Relaxed crystal structures

FeGa (P4/mmm), relaxed in r2SCAN:
{"group": "P4/mmm", "cell": {"a": 2.613, "c": 3.771}, "sites": [["Fe", "1a", 0, 0, 0], ["Ga", "1d", 0.5, 0.5, 0.5]]}

FeGa (R-3m), relaxed in r2SCAN:
{"group": "R-3m", "cell": {"a": 12.463, "c": 7.7}, "sites": [["Fe", "3a", 0, 0, 0], ["Fe", "18h", 0.0731, 0.9269, 0.251], ["Fe", "18h", 0.1153, 0.8847, 0.5819], ["Ga", "3b", 0, 0, 0.5], ["Ga", "18f", 0.3873, 0, 0], ["Ga", "18h", 0.1163, 0.8837, 0.9256]]}

FeGa (Pmna), relaxed in r2SCAN:
{"group": "Pmna", "cell": {"a": 3.212, "b": 3.937, "c": 8.205}, "sites": [["Fe", "4h", 0, 0.2358, 0.1375], ["Ga", "4h", 0, 0.2595, 0.6158]]}

FeGa (C2/m), relaxed in r2SCAN:
{"group": "C2/m", "cell": {"a": 9.017, "b": 3.205, "c": 3.942, "beta": 114.22}, "sites": [["Fe", "4i", 0.1379, 0, 0.3907], ["Ga", "4i", 0.3844, 0, 0.1339]]}

Fe3Ga4 (C2/m), relaxed in r2SCAN:
{"group": "C2/m", "cell": {"a": 10.076, "b": 7.623, "c": 7.807, "beta": 106.38}, "sites": [["Fe", "2a", 0, 0, 0], ["Fe", "4i", 0.2212, 0, 0.6398], ["Fe", "4i", 0.5086, 0, 0.6944], ["Fe", "8j", 0.136, 0.2018, 0.8474], ["Ga", "4i", 0.2665, 0, 0.0809], ["Ga", "4i", 0.0406, 0, 0.3477], ["Ga", "8j", 0.3914, 0.2034, 0.8487], ["Ga", "8j", 0.3533, 0.1841, 0.4534]]}

Fe2Ga (I4/mmm), relaxed in r2SCAN:
{"group": "I4/mmm", "cell": {"a": 3.056, "c": 7.975}, "sites": [["Fe", "4e", 0, 0, 0.3279], ["Ga", "2a", 0, 0, 0]]}

Fe2Ga (P6222), relaxed in r2SCAN:
{"group": "P6_222", "cell": {"a": 4.435, "c": 6.621}, "sites": [["Fe", "6j", 0.1642, 0.3284, 0.5], ["Ga", "3d", 0.5, 0, 0.5]]}

Fe3Ga2 (I4/mmm), relaxed in r2SCAN:
{"group": "I4/mmm", "cell": {"a": 3.072, "c": 13.419}, "sites": [["Fe", "2a", 0, 0, 0], ["Fe", "4e", 0, 0, 0.2026], ["Ga", "4e", 0, 0, 0.3968]]}

Fe3Ga2 (R-3m), relaxed in r2SCAN:
{"group": "R-3m", "cell": {"a": 4.134, "c": 12.83}, "sites": [["Fe", "3a", 0, 0, 0], ["Fe", "6c", 0, 0, 0.1919], ["Ga", "6c", 0, 0, 0.3993]]}

Fe3Ga2 (C2/m), relaxed in r2SCAN:
{"group": "C2/m", "cell": {"a": 7.305, "b": 4.042, "c": 5.012, "beta": 121.11}, "sites": [["Fe", "2a", 0, 0, 0], ["Fe", "4i", 0.1906, 0, 0.5734], ["Ga", "4i", 0.4008, 0, 0.1982]]}

Fe3Ga2 (P4/mmm), relaxed in r2SCAN:
{"group": "P4/mmm", "cell": {"a": 3.684, "c": 18.563}, "sites": [["Fe", "4i", 0, 0.5, 0.1018], ["Fe", "4i", 0, 0.5, 0.3049], ["Fe", "2h", 0.5, 0.5, 0.4043], ["Fe", "2e", 0, 0.5, 0.5], ["Ga", "1a", 0, 0, 0], ["Ga", "1c", 0.5, 0.5, 0], ["Ga", "2g", 0, 0, 0.2024], ["Ga", "2h", 0.5, 0.5, 0.2055], ["Ga", "2g", 0, 0, 0.4026]]}

Fe3Ga2 (R-3m), relaxed in r2SCAN:
{"group": "R-3m", "cell": {"a": 5.002, "c": 18.969}, "sites": [["Fe", "18h", 0.4985, 0.5015, 0.1102], ["Ga", "6c", 0, 0, 0.1039], ["Ga", "6c", 0, 0, 0.3317]]}

Fe3Ga2 (C2/m), relaxed in r2SCAN:
{"group": "C2/m", "cell": {"a": 8.552, "b": 5.087, "c": 6.621, "beta": 108.21}, "sites": [["Fe", "8j", 0.8286, 0.2559, 0.3348], ["Fe", "4i", 0.5765, 0, 0.3297], ["Ga", "4i", 0.0697, 0, 0.3006], ["Ga", "4i", 0.3258, 0, 0.9954]]}

Fe2Ga (Pnma), relaxed in r2SCAN:
{"group": "Pnma", "cell": {"a": 5.467, "b": 3.268, "c": 8.406}, "sites": [["Fe", "4c", 0.1148, 0.25, 0.2426], ["Fe", "4c", 0.1225, 0.25, 0.5885], ["Ga", "4c", 0.1474, 0.25, 0.9131]]}

Fe2Ga (P4/mmm), relaxed in r2SCAN:
{"group": "P4/mmm", "cell": {"a": 3.658, "c": 11.169}, "sites": [["Fe", "4i", 0, 0.5, 0.1706], ["Fe", "2h", 0.5, 0.5, 0.3379], ["Fe", "2e", 0, 0.5, 0.5], ["Ga", "1a", 0, 0, 0], ["Ga", "1c", 0.5, 0.5, 0], ["Ga", "2g", 0, 0, 0.3354]]}
